Relaxed structures from a DFT study of atomic H adsorbed on Rh(111) precovered with 9.9 Si per nm²

They can include metastable forms and reference structures, such as a clean host or a free molecule. Learned potentials proposed many of the starting structures, and made any amorphous part.

A slab (HRh64Si10), relaxed in rev-vdW-DF2 with the first 32 atoms held:
75
Lattice="10.7803 0 0 -5.3901 9.336 0 0 0 22.5" pbc="T T F"
Rh 0 1.556 6
Rh 2.695 1.556 6
Rh 5.39 1.556 6
Rh 8.085 1.556 6
Rh -1.347 3.89 6
Rh 1.347 3.89 6
Rh 4.043 3.89 6
Rh 6.738 3.89 6
Rh -2.695 6.224 6
Rh 0 6.224 6
Rh 2.695 6.224 6
Rh 5.39 6.224 6
Rh -4.043 8.558 6
Rh -1.348 8.558 6
Rh 1.348 8.558 6
Rh 4.043 8.558 6
Rh 1.347 0.778 8.2
Rh 4.043 0.778 8.2
Rh 6.738 0.778 8.2
Rh 9.433 0.778 8.2
Rh 0 3.112 8.2
Rh 2.695 3.112 8.2
Rh 5.39 3.112 8.2
Rh 8.085 3.112 8.2
Rh -1.347 5.446 8.2
Rh 1.347 5.446 8.2
Rh 4.043 5.446 8.2
Rh 6.738 5.446 8.2
Rh -2.695 7.78 8.2
Rh 0 7.78 8.2
Rh 2.695 7.78 8.2
Rh 5.39 7.78 8.2
Rh -2.692 4.674 10.342
Rh 2.692 0.002 10.39
Rh 10.776 0.004 10.372
Rh -1.347 2.335 10.363
Rh 1.341 2.341 10.372
Rh 4.039 2.33 10.381
Rh 6.744 2.349 10.357
Rh -0.001 4.668 10.363
Rh 2.684 4.676 10.354
Rh 5.392 4.662 10.368
Rh -4.047 7.008 10.366
Rh -1.357 6.994 10.357
Rh 1.344 7.004 10.356
Rh 4.041 7.003 10.369
Rh -0.002 9.329 10.354
Rh 2.689 9.33 10.366
Rh -0.012 1.572 12.645
Rh 5.388 1.568 12.607
Rh 8.057 1.565 12.632
Rh -1.389 3.899 12.611
Rh 4.045 3.887 12.63
Rh 6.732 3.883 12.608
Rh -2.71 6.196 12.614
Rh -0.001 6.24 12.622
Rh 2.669 6.235 12.606
Rh 5.39 6.206 12.635
Rh -1.32 8.57 12.65
Rh 1.321 8.556 12.597
Rh 4.028 8.559 12.642
Rh 2.697 1.556 12.705
Rh 1.346 3.894 12.652
Rh -4.056 8.551 12.661
Si 1.268 0.768 14.375
Si 9.401 2.346 14.438
Si 5.444 3.184 14.431
Si 6.744 6.981 14.448
Si 2.569 9.284 14.424
Si 4.143 0.787 14.47
Si -0.037 4.689 14.469
Si 2.74 4.674 14.457
Si -1.346 7.001 14.457
Si 4.015 6.993 14.466
H 1.176 0.758 15.869

A slab (HRh64Si10), relaxed in rev-vdW-DF2 with the first 32 atoms held:
75
Lattice="10.7803 0 0 -5.3901 9.336 0 0 0 22.5" pbc="T T F"
Rh 0 1.556 6
Rh 2.695 1.556 6
Rh 5.39 1.556 6
Rh 8.085 1.556 6
Rh -1.347 3.89 6
Rh 1.347 3.89 6
Rh 4.043 3.89 6
Rh 6.738 3.89 6
Rh -2.695 6.224 6
Rh 0 6.224 6
Rh 2.695 6.224 6
Rh 5.39 6.224 6
Rh -4.043 8.558 6
Rh -1.348 8.558 6
Rh 1.348 8.558 6
Rh 4.043 8.558 6
Rh 1.347 0.778 8.2
Rh 4.043 0.778 8.2
Rh 6.738 0.778 8.2
Rh 9.433 0.778 8.2
Rh 0 3.112 8.2
Rh 2.695 3.112 8.2
Rh 5.39 3.112 8.2
Rh 8.085 3.112 8.2
Rh -1.347 5.446 8.2
Rh 1.347 5.446 8.2
Rh 4.043 5.446 8.2
Rh 6.738 5.446 8.2
Rh -2.695 7.78 8.2
Rh 0 7.78 8.2
Rh 2.695 7.78 8.2
Rh 5.39 7.78 8.2
Rh 2.691 0.009 10.37
Rh 5.39 0.01 10.368
Rh 10.772 0.005 10.363
Rh 1.338 2.342 10.363
Rh 4.048 2.342 10.382
Rh 6.739 2.343 10.37
Rh 9.425 2.336 10.365
Rh -2.691 4.671 10.352
Rh -0.003 4.669 10.362
Rh 2.693 4.675 10.362
Rh 5.39 4.665 10.375
Rh -1.36 6.988 10.351
Rh 1.341 7.007 10.355
Rh 4.041 7.003 10.371
Rh 6.732 6.995 10.356
Rh 2.686 9.334 10.372
Rh 0.019 1.555 12.641
Rh -1.375 3.895 12.626
Rh 1.343 3.886 12.624
Rh 6.759 3.901 12.568
Rh -2.71 6.205 12.637
Rh -0.002 6.24 12.627
Rh 2.661 6.24 12.601
Rh -4.059 8.569 12.596
Rh -1.336 8.562 12.592
Rh 1.319 8.552 12.593
Rh 4.029 8.562 12.633
Rh 2.674 1.54 12.658
Rh 5.377 1.545 12.721
Rh 8.068 1.568 12.672
Rh 4.023 3.892 12.684
Rh 5.392 6.215 12.666
Si 5.504 3.232 14.34
Si 2.563 9.263 14.43
Si 1.288 0.707 14.469
Si 4.029 0.653 14.477
Si -1.325 2.335 14.456
Si -0.007 4.693 14.474
Si 2.683 4.703 14.461
Si -1.334 7.05 14.454
Si 3.991 7.009 14.47
Si -4.039 7.07 14.453
H 5.556 3.311 15.837

A slab (HRh64Si10), relaxed in rev-vdW-DF2 with the first 32 atoms held:
75
Lattice="10.7803 0 0 -5.3901 9.336 0 0 0 22.5" pbc="T T F"
Rh 0 1.556 6
Rh 2.695 1.556 6
Rh 5.39 1.556 6
Rh 8.085 1.556 6
Rh -1.347 3.89 6
Rh 1.347 3.89 6
Rh 4.043 3.89 6
Rh 6.738 3.89 6
Rh -2.695 6.224 6
Rh 0 6.224 6
Rh 2.695 6.224 6
Rh 5.39 6.224 6
Rh -4.043 8.558 6
Rh -1.348 8.558 6
Rh 1.348 8.558 6
Rh 4.043 8.558 6
Rh 1.347 0.778 8.2
Rh 4.043 0.778 8.2
Rh 6.738 0.778 8.2
Rh 9.433 0.778 8.2
Rh 0 3.112 8.2
Rh 2.695 3.112 8.2
Rh 5.39 3.112 8.2
Rh 8.085 3.112 8.2
Rh -1.347 5.446 8.2
Rh 1.347 5.446 8.2
Rh 4.043 5.446 8.2
Rh 6.738 5.446 8.2
Rh -2.695 7.78 8.2
Rh 0 7.78 8.2
Rh 2.695 7.78 8.2
Rh 5.39 7.78 8.2
Rh 2.682 4.678 10.348
Rh 2.693 0.007 10.365
Rh 10.772 0.005 10.355
Rh 1.339 2.345 10.355
Rh 4.05 2.338 10.365
Rh 6.743 2.346 10.365
Rh 9.424 2.343 10.365
Rh -2.689 4.673 10.378
Rh -0.01 4.669 10.371
Rh 5.396 4.664 10.374
Rh -1.361 6.989 10.366
Rh 1.341 7.006 10.357
Rh 4.041 7.001 10.367
Rh 6.735 6.992 10.358
Rh -0.002 9.329 10.35
Rh 2.687 9.33 10.366
Rh 0.023 1.552 12.607
Rh 5.377 1.563 12.628
Rh 8.065 1.552 12.627
Rh 1.356 3.888 12.624
Rh 4.037 3.887 12.621
Rh 6.7 3.865 12.639
Rh 0.005 6.245 12.616
Rh 2.668 6.238 12.608
Rh 5.38 6.222 12.638
Rh -4.061 8.575 12.575
Rh -1.33 8.579 12.618
Rh 1.318 8.558 12.602
Rh 4.031 8.562 12.629
Rh 2.674 1.546 12.651
Rh -1.351 3.867 12.732
Rh -2.72 6.236 12.729
H 8.034 4.631 13.623
Si 2.577 9.271 14.431
Si 1.283 0.716 14.459
Si 4.055 0.758 14.473
Si 9.472 2.177 14.47
Si 5.378 3.157 14.453
Si 0.086 4.735 14.491
Si 2.749 4.675 14.458
Si 3.995 7.01 14.474
Si -1.246 7.099 14.475
Si -4.129 7.152 14.471
